Relaxed surfaces of La4Sn2NF (Pmn21)

Miller indices refer to the conventional cell with roughly a = 4.3 Å, b = 10.2 Å, c = 10.6 Å. A slab's termination, or an adsorbate's site, needn't be the most stable one. Unless it was free, the lattice is the bulk crystal's, which may come from another functional.

A (120) slab with N added as an adsorbate (6 F, 24 La, 7 N and 12 Sn atoms), relaxed in RPBE with the first 32 atoms held:
49
Lattice="10.5479 0 0 0 13.5726 0 0 0 24.5497" pbc="T T F"
F 4.209 8.298 6.484
N 1.118 1.65 6.832
La 3.156 1.009 7.072
La 1.951 7.668 7.29
Sn 1.285 10.812 7.308
Sn 4.097 4.19 7.434
La 10.18 0.177 7.629
La 4.752 10.598 7.561
La 0.725 3.845 7.718
Sn 9.193 6.516 7.915
La 5.884 7.065 7.852
Sn 6.822 13.175 8.01
La 6.964 2.875 8.403
La 8.581 9.746 8.393
N 6.321 9.281 8.459
F 9.382 2.498 8.633
F 4.117 11.278 9.893
N 1.014 4.436 10.064
Sn 1.527 0.461 10.41
Sn 3.681 7.424 10.37
La 1.749 10.73 10.474
La 3.203 3.996 10.597
La 4.867 0.088 10.822
La 0.522 6.709 10.885
La 10.141 3.068 11.227
La 5.796 10.02 11.165
La 8.476 12.733 11.452
Sn 6.801 2.695 11.639
La 7.023 5.999 11.576
Sn 8.955 9.305 11.679
N 6.288 12.293 11.985
F 9.391 5.451 12.157
F 4.129 0.67 13.361
N 1.073 7.389 13.522
N 5.274 9.145 13.472
La 1.72 0.163 13.63
La 3.537 7.347 13.583
Sn 3.539 10.569 13.91
Sn 1.455 3.343 14.065
La 0.443 9.514 14.219
La 6.011 12.875 14.323
La 4.82 2.924 14.418
La 10.141 6.03 14.49
Sn 9.359 12.481 14.6
Sn 6.631 5.661 14.742
La 7.086 8.924 14.685
La 8.379 2.185 14.956
N 6.359 1.464 15.186
F 9.567 8.18 15.628

A (120) slab with N added as an adsorbate (6 F, 24 La, 7 N and 12 Sn atoms), relaxed in RPBE with the first 32 atoms held:
49
Lattice="10.5479 0 0 0 13.5726 0 0 0 24.5497" pbc="T T F"
F 4.209 8.298 6.484
N 1.118 1.65 6.832
La 3.156 1.009 7.072
La 1.951 7.668 7.29
Sn 1.285 10.812 7.308
Sn 4.097 4.19 7.434
La 10.18 0.177 7.629
La 4.752 10.598 7.561
La 0.725 3.845 7.718
Sn 9.193 6.516 7.915
La 5.884 7.065 7.852
Sn 6.822 13.175 8.01
La 6.964 2.875 8.403
La 8.581 9.746 8.393
N 6.321 9.281 8.459
F 9.382 2.498 8.633
F 4.117 11.278 9.893
N 1.014 4.436 10.064
Sn 1.527 0.461 10.41
Sn 3.681 7.424 10.37
La 1.749 10.73 10.474
La 3.203 3.996 10.597
La 4.867 0.088 10.822
La 0.522 6.709 10.885
La 10.141 3.068 11.227
La 5.796 10.02 11.165
La 8.476 12.733 11.452
Sn 6.801 2.695 11.639
La 7.023 5.999 11.576
Sn 8.955 9.305 11.679
N 6.288 12.293 11.985
F 9.391 5.451 12.157
N 2.103 11.103 12.825
F 4.145 0.633 13.376
N 1.047 7.307 13.478
La 3.288 6.877 13.649
La 1.817 13.27 13.582
Sn 1.506 3.411 14.047
La 0.684 9.636 14.093
Sn 3.858 10.19 14.218
La 4.939 2.976 14.431
La 6.02 12.929 14.353
La 10.029 6.063 14.468
Sn 6.488 6.023 14.701
La 7.38 9.16 14.722
Sn 9.235 12.361 14.702
La 8.553 2.018 14.991
N 6.45 1.529 15.206
F 9.463 8.35 15.533

A (120) slab (6 F, 24 La, 6 N and 12 Sn atoms), relaxed in RPBE with the first 32 atoms held:
48
Lattice="10.5479 0 0 0 13.5726 0 0 0 24.5497" pbc="T T F"
F 4.209 8.298 6.484
N 1.118 1.65 6.832
La 3.156 1.009 7.072
La 1.951 7.668 7.29
Sn 1.285 10.812 7.308
Sn 4.097 4.19 7.434
La 10.18 0.177 7.629
La 4.752 10.598 7.561
La 0.725 3.845 7.718
Sn 9.193 6.516 7.915
La 5.884 7.065 7.852
Sn 6.822 13.175 8.01
La 6.964 2.875 8.403
La 8.581 9.746 8.393
N 6.321 9.281 8.459
F 9.382 2.498 8.633
F 4.117 11.278 9.893
N 1.014 4.436 10.064
Sn 1.527 0.461 10.41
Sn 3.681 7.424 10.37
La 1.749 10.73 10.474
La 3.203 3.996 10.597
La 4.867 0.088 10.822
La 0.522 6.709 10.885
La 10.141 3.068 11.227
La 5.796 10.02 11.165
La 8.476 12.733 11.452
Sn 6.801 2.695 11.639
La 7.023 5.999 11.576
Sn 8.955 9.305 11.679
N 6.288 12.293 11.985
F 9.391 5.451 12.157
F 4.107 0.668 13.419
La 1.691 0.282 13.647
N 1.049 7.453 13.593
La 3.31 6.984 13.655
Sn 1.549 3.557 14.042
Sn 3.929 10.211 14.15
La 0.62 9.668 14.203
La 6 12.888 14.331
La 4.904 2.981 14.423
La 10.03 6.138 14.488
Sn 9.369 12.543 14.615
Sn 6.557 5.919 14.74
La 7.22 9.065 14.76
La 8.429 2.153 14.977
N 6.391 1.511 15.222
F 9.479 8.432 15.557
